Relaxed structures from a DFT study of the reaction C6H11O* + H* → C6H12O at a full inhibitor layer of 3-hexyne (bound by hexyne + H* → C6H11*; 2.7 per nm²) on amorphous MoO3 with 4.1 OH per nm² (a model of molybdenum's native oxide)

They can include metastable forms and reference structures, such as a clean host or a free molecule. Learned potentials proposed many of the starting structures, and made any amorphous part.

A slab (C24H46Mo24O75), relaxed in r2SCAN+rVV10 with the first 43 atoms held:
169
Lattice="13 0 0 -6.5 11.2583 0 0 0 32.5" pbc="T T F"
O -2.151 4.494 6
O -0.95 9.185 7.229
O 8.567 1.091 7.396
Mo -2.117 4.834 7.626
O -1.539 6.527 7.747
O 6.435 5.624 7.984
O 9.152 5.327 8.115
O -0.499 4.087 8.322
O 10.257 3.019 8.43
O 5.813 8.746 8.506
O 2.169 2.164 8.592
O 3.189 4.625 8.637
Mo -1.074 8.255 8.609
O 0.763 7.199 8.722
Mo 8.963 1.84 8.828
O 2.924 8.847 8.979
O 7.749 3.328 9.081
Mo 7.602 5.463 9.164
O -2.623 8.65 9.317
O 4.824 2.537 9.488
Mo 2.947 3.269 9.6
O 0.022 9.267 9.84
O 9.829 0.616 9.915
O -0.38 1.605 9.937
O 7.693 7.056 9.885
Mo 1.635 8.255 9.87
Mo -0.291 3.282 9.985
O -5.095 9.765 10.029
O 7.378 1.193 10.089
Mo 6.277 8.704 10.109
O -2.503 11.09 10.23
Mo 6.331 2.698 10.397
O 1.331 3.843 10.587
O 6.424 4.612 10.554
O -1.199 6.78 10.633
O 5.244 7.024 10.683
O 5.21 9.742 10.908
Mo -3.538 9.984 10.949
O 9.081 5.018 10.977
O -1.529 3.874 11.064
O 2.178 7.141 11.236
O 3.85 4.557 11.278
O 2.118 9.838 11.312
O 3.036 2.049 11.472
Mo 9.014 0.26 11.625
O 9.055 2.455 11.734
Mo 4.899 5.766 11.883
O -2.697 8.604 11.992
O 5.969 2.435 12.054
Mo 9.646 4.052 12.313
Mo -1.5 7.241 12.251
O 7.222 8.254 12.333
O -4.087 10.878 12.364
O 10.322 0.212 12.658
O 0.164 7.75 12.771
O 7.525 0.506 12.865
O 0.815 1.924 13.013
O 6.115 5.098 13.044
O -2.154 5.781 12.955
Mo 2.712 1.667 13.138
O 3.918 6.684 13.082
Mo 1.956 7.063 13.2
O 11.102 3.16 13.504
O 4.554 0.748 13.627
O 8.57 4.423 13.63
O 1.469 5.553 13.76
O 3.226 3.061 13.924
Mo 6.271 1.183 13.995
Mo 7.118 8.4 14.057
Mo -0.522 2.312 14.263
O -1.83 8.032 14.464
O 2.183 8.141 14.517
O 5.8 9.507 14.481
O 6.537 2.871 14.638
O 6.851 6.798 14.775
O -4.364 8.961 14.789
Mo 6.595 4.782 14.913
O 2.157 0.694 14.953
H 2.831 9.569 14.969
O 11.908 0.868 15.079
H -2.225 10.7 15.057
O 3.293 10.399 15.27
O 6.56 0.261 15.372
O 0.226 3.289 15.414
O 5.102 4.918 15.643
H -0.11 5.981 15.933
O -2.487 10.317 15.916
H 2.247 5.524 15.953
Mo -2.638 8.228 15.957
O -3.505 6.692 16.155
Mo 4.904 10.312 16.161
O -2.108 4.302 16.342
O 7.715 4.823 16.299
Mo -4.379 11.017 16.47
C 0.507 6.456 16.691
O -6.113 10.613 16.663
O 4.787 8.78 16.841
C 1.886 5.914 16.904
O -1.261 7.944 17.116
H 5.951 2.721 17.177
Mo 9.558 4.888 17.189
H 2.568 6.719 17.194
H 7.246 7.405 17.269
C -0.008 7.469 17.404
O -3.915 9.192 17.388
H 1.651 9.714 17.373
H -0.679 2.263 17.482
O 10.987 0.125 17.595
H 1.308 3.953 17.618
O 2.469 0.847 17.705
H 5.27 1.232 17.833
C 1.948 4.779 17.929
H 0.046 10.192 17.914
H 7.75 1.137 17.955
O 8.896 3.278 17.953
H 2.971 4.403 18.006
C 5.838 2.129 18.085
H 4.886 6.649 18.192
C 0.946 9.647 18.205
H 6.044 5.323 18.267
C 7.436 7.745 18.283
C -1.077 2.065 18.473
C 0.628 8.193 18.542
C -4.639 8.686 18.468
C 11.206 0.943 18.645
O -2.908 5.694 18.591
C 7.205 1.761 18.668
H 5.252 2.717 18.795
C 5.587 6.129 18.846
H 1.535 7.659 18.827
H 1.626 5.115 18.918
C 8.055 2.958 18.97
H -0.62 4.022 19.116
H 1.385 10.147 19.069
H -2.146 9.654 19.292
C 6.645 7.088 19.381
H -0.054 8.148 19.397
H 4.338 9.573 19.456
H 7.066 1.171 19.577
H 1.36 2.511 19.629
C -0.752 3.033 19.561
H 5.024 5.671 19.662
H -4.484 10.381 19.729
H 9.508 0.413 19.793
C -4.236 9.313 19.762
C 10.597 0.428 19.911
H 7.329 6.541 20.043
H 6.166 7.848 20.007
C 8.044 3.679 20.104
H -2.468 8.093 20.054
C -2.744 9.149 20.052
H 8.717 4.53 20.167
C 4.599 10.28 20.246
C 0.522 2.633 20.317
H -1.588 3.12 20.261
H 5.687 10.275 20.35
H -4.832 8.869 20.561
H 10.821 1.122 20.721
H 0.377 1.681 20.834
H -2.491 9.581 21.022
H 6.44 2.646 21.07
H 0.788 3.39 21.057
H 4.162 9.925 21.181
C 7.223 3.368 21.31
H 6.711 4.281 21.636
H 8.551 1.894 22.191
C 8.079 2.84 22.466
H 8.874 3.546 22.715
H 7.478 2.677 23.362

A slab (C24H46Mo24O75), relaxed in r2SCAN+rVV10 with the first 43 atoms held:
169
Lattice="13 0 0 -6.5 11.2583 0 0 0 32.5" pbc="T T F"
O -2.151 4.494 6
O -0.95 9.185 7.229
O 8.567 1.091 7.396
Mo -2.117 4.834 7.626
O -1.539 6.527 7.747
O 6.435 5.624 7.984
O 9.152 5.327 8.115
O -0.499 4.087 8.322
O 10.257 3.019 8.43
O 5.813 8.746 8.506
O 2.169 2.164 8.592
O 3.189 4.625 8.637
Mo -1.074 8.255 8.609
O 0.763 7.199 8.722
Mo 8.963 1.84 8.828
O 2.924 8.847 8.979
O 7.749 3.328 9.081
Mo 7.602 5.463 9.164
O -2.623 8.65 9.317
O 4.824 2.537 9.488
Mo 2.947 3.269 9.6
O 0.022 9.267 9.84
O 9.829 0.616 9.915
O -0.38 1.605 9.937
O 7.693 7.056 9.885
Mo 1.635 8.255 9.87
Mo -0.291 3.282 9.985
O -5.095 9.765 10.029
O 7.378 1.193 10.089
Mo 6.277 8.704 10.109
O -2.503 11.09 10.23
Mo 6.331 2.698 10.397
O 1.331 3.843 10.587
O 6.424 4.612 10.554
O -1.199 6.78 10.633
O 5.244 7.024 10.683
O 5.21 9.742 10.908
Mo -3.538 9.984 10.949
O 9.081 5.018 10.977
O -1.529 3.874 11.064
O 2.178 7.141 11.236
O 3.85 4.557 11.278
O 2.118 9.838 11.312
O 3.034 2.049 11.473
Mo 9.011 0.26 11.624
O 9.052 2.456 11.733
Mo 4.898 5.766 11.883
O -2.696 8.604 11.992
O 5.967 2.435 12.053
Mo 9.645 4.052 12.313
Mo -1.501 7.24 12.251
O 7.225 8.252 12.331
O -4.088 10.877 12.365
O 10.319 0.215 12.657
O 0.164 7.752 12.771
O 7.523 0.505 12.864
O 0.812 1.92 13.017
O 6.115 5.098 13.042
O -2.153 5.78 12.954
Mo 2.709 1.666 13.139
O 3.917 6.684 13.082
Mo 1.954 7.063 13.2
O 11.098 3.159 13.505
O 4.552 0.748 13.628
O 8.569 4.424 13.629
O 1.468 5.553 13.759
O 3.222 3.059 13.927
Mo 6.269 1.183 13.995
Mo 7.118 8.4 14.055
Mo -0.525 2.313 14.266
O -1.831 8.027 14.465
O 2.183 8.141 14.517
O 5.801 9.51 14.474
O 6.535 2.871 14.637
O 6.845 6.8 14.774
O -4.363 8.957 14.79
Mo 6.591 4.783 14.912
O 2.157 0.689 14.955
H 2.836 9.571 14.963
O 11.906 0.873 15.09
H -2.224 10.694 15.06
O 3.297 10.401 15.264
O 6.559 0.261 15.372
O 0.224 3.295 15.411
O 5.097 4.918 15.639
H 2.248 5.524 15.948
H -0.111 5.972 15.94
O -2.486 10.311 15.918
Mo -2.638 8.221 15.959
O -3.502 6.683 16.159
Mo 4.906 10.306 16.16
O 7.71 4.823 16.299
O -2.114 4.288 16.37
Mo -4.38 11.009 16.47
C 0.509 6.452 16.692
O -6.115 10.602 16.66
O 4.781 8.768 16.826
C 1.891 5.915 16.9
O -1.26 7.939 17.117
H 5.895 2.739 17.161
Mo 9.546 4.885 17.201
H 2.571 6.722 17.185
H 7.222 7.42 17.254
C -0.005 7.469 17.401
O -3.915 9.184 17.388
H 1.631 9.733 17.355
H -0.639 2.217 17.466
O 10.983 0.105 17.6
H 1.324 3.952 17.618
O 2.463 0.838 17.707
H 5.224 1.24 17.805
H 7.703 1.156 17.929
C 1.961 4.781 17.926
H 0.024 10.192 17.906
O 8.871 3.278 17.963
H 2.986 4.41 18
C 5.786 2.139 18.065
H 4.888 6.619 18.125
C 0.933 9.658 18.192
H 6.055 5.308 18.289
C 7.413 7.753 18.27
C -1.074 2.056 18.448
C 0.634 8.201 18.533
C -4.647 8.68 18.463
C 11.183 0.953 18.63
C 7.154 1.773 18.645
O -2.929 5.692 18.606
H 5.195 2.716 18.778
C 5.569 6.128 18.822
H 1.549 7.677 18.81
H 1.64 5.117 18.916
C 8.002 2.97 18.959
H -0.616 4.027 19.046
H 1.371 10.165 19.052
H -2.155 9.65 19.296
C 6.597 7.116 19.361
H -0.04 8.15 19.394
H 7.016 1.174 19.55
C -0.767 3.052 19.516
H 4.227 9.618 19.497
H 1.339 2.517 19.645
H 4.98 5.694 19.632
H 9.439 0.498 19.74
H -4.494 10.363 19.74
C -4.244 9.295 19.762
C 10.524 0.488 19.89
H 6.087 7.89 19.945
H -2.472 8.076 20.034
C -2.75 9.131 20.049
C 7.963 3.699 20.087
H 7.265 6.602 20.064
H -1.617 3.166 20.194
H 8.634 4.55 20.162
C 0.487 2.665 20.311
C 4.476 10.338 20.279
H 5.558 10.307 20.428
H -4.838 8.843 20.557
H 10.74 1.198 20.688
H 0.324 1.729 20.851
H 6.339 2.665 21.018
H 0.743 3.44 21.035
H -2.499 9.549 21.025
H 3.993 10.017 21.204
C 7.109 3.396 21.272
H 6.581 4.308 21.574
H 8.428 1.946 22.205
C 7.936 2.888 22.458
H 8.714 3.606 22.726
H 7.309 2.723 23.336

A slab (C24H46Mo24O75), relaxed in r2SCAN+rVV10 with the first 43 atoms held:
169
Lattice="13 0 0 -6.5 11.2583 0 0 0 32.5" pbc="T T F"
O -2.151 4.494 6
O -0.95 9.185 7.229
O 8.567 1.091 7.396
Mo -2.117 4.834 7.626
O -1.539 6.527 7.747
O 6.435 5.624 7.984
O 9.152 5.327 8.115
O -0.499 4.087 8.322
O 10.257 3.019 8.43
O 5.813 8.746 8.506
O 2.169 2.164 8.592
O 3.189 4.625 8.637
Mo -1.074 8.255 8.609
O 0.763 7.199 8.722
Mo 8.963 1.84 8.828
O 2.924 8.847 8.979
O 7.749 3.328 9.081
Mo 7.602 5.463 9.164
O -2.623 8.65 9.317
O 4.824 2.537 9.488
Mo 2.947 3.269 9.6
O 0.022 9.267 9.84
O 9.829 0.616 9.915
O -0.38 1.605 9.937
O 7.693 7.056 9.885
Mo 1.635 8.255 9.87
Mo -0.291 3.282 9.985
O -5.095 9.765 10.029
O 7.378 1.193 10.089
Mo 6.277 8.704 10.109
O -2.503 11.09 10.23
Mo 6.331 2.698 10.397
O 1.331 3.843 10.587
O 6.424 4.612 10.554
O -1.199 6.78 10.633
O 5.244 7.024 10.683
O 5.21 9.742 10.908
Mo -3.538 9.984 10.949
O 9.081 5.018 10.977
O -1.529 3.874 11.064
O 2.178 7.141 11.236
O 3.85 4.557 11.278
O 2.118 9.838 11.312
O 3.037 2.049 11.463
Mo 9.017 0.259 11.624
O 9.058 2.454 11.731
Mo 4.897 5.767 11.885
O -2.707 8.597 11.984
O 5.968 2.437 12.055
Mo 9.646 4.051 12.312
Mo -1.505 7.238 12.252
O 7.204 8.252 12.347
O -4.087 10.88 12.364
O 10.319 0.21 12.664
O 0.16 7.757 12.77
O 7.522 0.507 12.85
O -2.152 5.772 12.948
O 0.816 1.942 13.003
Mo 2.709 1.674 13.13
O 6.105 5.088 13.053
O 3.92 6.691 13.079
Mo 1.958 7.103 13.203
O 11.096 3.158 13.512
O 4.551 0.749 13.619
O 8.568 4.421 13.627
O 1.49 5.616 13.834
O 3.234 3.066 13.913
Mo 6.271 1.179 13.984
Mo 7.102 8.395 14.071
Mo -0.513 2.328 14.264
O -1.856 8.02 14.438
O 2.215 8.232 14.471
O 5.79 9.507 14.505
O 6.542 2.86 14.645
O 6.836 6.79 14.787
O -4.376 8.948 14.798
O 2.146 0.708 14.944
Mo 6.592 4.775 14.916
H 2.85 9.647 14.961
H -2.256 10.71 14.996
O 11.937 0.884 15.092
O 6.565 0.234 15.345
O 3.307 10.461 15.31
O 0.233 3.316 15.407
O 5.108 4.897 15.664
O -2.495 10.333 15.865
H 2.372 5.782 16.001
Mo -2.628 8.238 15.951
O -3.456 6.702 16.225
Mo 4.922 10.335 16.189
O 7.731 4.816 16.293
O -2.059 4.356 16.399
H -0.117 5.815 16.505
Mo -4.366 11.032 16.462
O -6.096 10.614 16.674
C 0.602 6.556 16.849
O 4.778 8.805 16.871
C 2.019 6.109 16.982
O -1.177 8.065 17.036
H 1.925 8.95 17.149
H 5.939 2.487 17.151
Mo 9.543 4.845 17.209
C 0.167 7.786 17.155
H 2.666 6.931 17.295
H 7.271 7.455 17.313
H -0.638 2.295 17.44
O -3.877 9.219 17.386
H 0.454 9.868 17.391
O 11.036 0.156 17.626
H 1.546 4.086 17.595
O 2.495 0.864 17.691
H 5.399 0.9 17.701
H 7.892 0.971 17.698
C 0.965 8.944 17.671
O 8.922 3.17 17.859
C 2.161 4.921 17.937
C 5.919 1.81 18.006
H 3.199 4.583 17.964
H 6.128 5.337 18.332
H 4.97 6.666 18.28
C 7.5 7.777 18.325
C -0.986 2.099 18.45
C 7.339 1.493 18.484
C -4.561 8.709 18.488
C 11.308 0.977 18.662
O -3.033 5.61 18.668
H 5.336 2.291 18.795
C 8.104 2.733 18.849
C 5.682 6.143 18.921
H 1.853 5.184 18.952
H -0.474 4.056 19.05
C 1.197 8.885 19.181
H -2.057 9.764 19.195
H 7.29 0.823 19.348
C 6.75 7.101 19.439
H 1.494 2.528 19.538
C -0.612 3.076 19.514
H 1.74 7.978 19.452
H 4.58 9.613 19.515
H 1.787 9.744 19.51
H 5.132 5.684 19.745
H 0.252 8.889 19.727
C -4.1 9.315 19.772
H -4.386 10.375 19.785
H 9.678 0.406 19.886
H -2.266 8.16 19.907
C 10.77 0.461 19.958
C 8.02 3.399 20.013
C -2.587 9.202 19.966
H 8.609 4.306 20.12
H 7.46 6.552 20.071
H 6.285 7.849 20.089
C 0.675 2.667 20.243
H -1.427 3.189 20.236
C 4.836 10.337 20.291
H 5.925 10.374 20.364
H -4.63 8.83 20.593
H 11.001 1.174 20.75
H 0.531 1.723 20.774
H 6.557 2.141 20.938
H -2.294 9.604 20.938
H 0.967 3.429 20.969
C 7.218 2.97 21.195
H 4.438 9.973 21.24
H 6.569 3.799 21.503
H 8.718 1.708 22.128
C 8.108 2.577 22.38
H 8.784 3.392 22.646
H 7.509 2.333 23.259

A slab (C18H34Mo24O74), relaxed in r2SCAN+rVV10 with the first 43 atoms held:
150
Lattice="13 0 0 -6.5 11.2583 0 0 0 32.5" pbc="T T F"
O -2.151 4.494 6
O -0.95 9.185 7.229
O 8.567 1.091 7.396
Mo -2.117 4.834 7.626
O -1.539 6.527 7.747
O 6.435 5.624 7.984
O 9.152 5.327 8.115
O -0.499 4.087 8.322
O 10.257 3.019 8.43
O 5.813 8.746 8.506
O 2.169 2.164 8.592
O 3.189 4.625 8.637
Mo -1.074 8.255 8.609
O 0.763 7.199 8.722
Mo 8.963 1.84 8.828
O 2.924 8.847 8.979
O 7.749 3.328 9.081
Mo 7.602 5.463 9.164
O -2.623 8.65 9.317
O 4.824 2.537 9.488
Mo 2.947 3.269 9.6
O 0.022 9.267 9.84
O 9.829 0.616 9.915
O -0.38 1.605 9.937
O 7.693 7.056 9.885
Mo 1.635 8.255 9.87
Mo -0.291 3.282 9.985
O -5.095 9.765 10.029
O 7.378 1.193 10.089
Mo 6.277 8.704 10.109
O -2.503 11.09 10.23
Mo 6.331 2.698 10.397
O 1.331 3.843 10.587
O 6.424 4.612 10.554
O -1.199 6.78 10.633
O 5.244 7.024 10.683
O 5.21 9.742 10.908
Mo -3.538 9.984 10.949
O 9.081 5.018 10.977
O -1.529 3.874 11.064
O 2.178 7.141 11.236
O 3.85 4.557 11.278
O 2.118 9.838 11.312
O 3.03 2.047 11.467
Mo 9.016 0.255 11.628
O 9.057 2.454 11.735
Mo 4.904 5.765 11.883
O -2.711 8.592 12.017
O 5.994 2.464 12.059
Mo -1.482 7.249 12.25
Mo 9.654 4.048 12.306
O 6.943 8.177 12.348
O -4.1 10.864 12.359
O 10.307 0.203 12.686
O 7.515 0.488 12.843
O 0.177 7.784 12.757
O 0.83 1.888 13.036
O -2.145 5.8 12.961
O 6.11 5.093 13.079
O 3.953 6.727 13.067
Mo 2.751 1.697 13.152
Mo 2.009 7.243 13.227
O 11.097 3.172 13.494
O 4.558 0.826 13.567
O 8.573 4.441 13.613
O 3.197 3.142 13.877
Mo 6.274 1.141 13.997
O 1.582 5.863 14.081
Mo 6.891 8.393 14.053
Mo -0.488 2.381 14.256
O 2.324 8.525 14.315
O -1.727 8.055 14.564
O -4.407 8.891 14.557
O 5.744 9.615 14.561
O 6.653 2.81 14.679
O 6.645 6.855 14.845
Mo 6.649 4.713 14.906
O 2.275 0.764 15.018
H 2.925 9.874 15.098
O 11.975 1.001 15.198
O 6.527 0.158 15.329
O 0.273 3.446 15.309
O 3.358 10.652 15.533
O 5.193 4.772 15.713
Mo -2.968 8.452 15.666
O -2.521 10.204 16.047
O 7.852 4.951 16.202
O -3.305 6.876 16.423
Mo 5 10.523 16.371
O -1.949 4.488 16.537
Mo -4.238 11.122 16.559
O -6.012 10.78 16.717
O 4.886 8.974 17.008
H 5.846 2.343 17.181
H 7.128 7.327 17.202
H -0.437 2.369 17.303
Mo 9.62 4.981 17.276
O -4.089 9.165 17.405
H 8.009 1.061 17.51
H 5.553 0.682 17.699
H 0.855 4.47 17.682
O 11.176 0.33 17.827
O 2.675 0.921 17.797
O 8.933 3.276 17.79
C 5.98 1.638 18.005
H 4.829 6.408 17.966
C 7.27 7.68 18.218
H 6.043 5.164 18.267
C 7.461 1.48 18.357
C -0.709 2.308 18.351
C -4.843 8.663 18.427
H 1.861 3.337 18.581
C 11.529 1.271 18.738
C 8.098 2.788 18.733
C 1.05 4.06 18.674
C 5.485 5.983 18.726
O -3.02 5.597 18.821
H 5.406 2.017 18.852
H 7.561 0.771 19.185
C -0.21 3.403 19.233
H -0.998 4.163 19.328
H 1.382 4.871 19.324
C 6.426 7.044 19.283
H -2.403 9.616 19.38
H 4.861 5.558 19.514
C -4.518 9.292 19.743
H -4.755 10.362 19.688
H 5.843 7.816 19.798
C 7.879 3.464 19.878
H 9.902 0.908 20.026
H 8.36 4.431 19.997
H 4.87 10.102 20.006
C 10.992 0.978 20.1
H 7.074 6.601 20.051
H -2.773 8.061 20.137
C -3.043 9.118 20.111
H -0.032 3.028 20.246
H 7.84 8.862 20.514
C 5.056 10.939 20.681
H 11.205 1.826 20.752
H 6.691 1.969 20.843
H 6.134 11.019 20.831
C 7.065 2.978 21.028
H 6.18 3.619 21.137
H -2.837 9.556 21.089
H 4.593 10.71 21.642
H 8.717 2.339 22.286
C 7.857 3.01 22.338
H 8.233 4.015 22.54
H 7.235 2.704 23.18
